Relaxed crystal structures

Hf3Al (Pm-3m), relaxed in r2SCAN:
{"group": "Pm-3m", "cell": {"a": 4.32}, "sites": [["Hf", "3c", 0, 0.5, 0.5], ["Al", "1a", 0, 0, 0]]}

TiRu3 (Pm-3m), relaxed in r2SCAN:
{"group": "Pm-3m", "cell": {"a": 3.825}, "sites": [["Ru", "3c", 0, 0.5, 0.5], ["Ti", "1a", 0, 0, 0]]}

Ti3Si (Pm-3m), relaxed in r2SCAN:
{"group": "Pm-3m", "cell": {"a": 3.96}, "sites": [["Ti", "3c", 0, 0.5, 0.5], ["Si", "1a", 0, 0, 0]]}

NbRh3 (P63/mmc), relaxed in r2SCAN:
{"group": "P6_3/mmc", "cell": {"a": 5.476, "c": 13.355}, "sites": [["Nb", "2b", 0, 0, 0.25], ["Nb", "4f", "1/3", "2/3", 0.0891], ["Rh", "6h", 0.504, 0.008, 0.25], ["Rh", "12k", 0.1659, 0.3318, 0.5826]]}
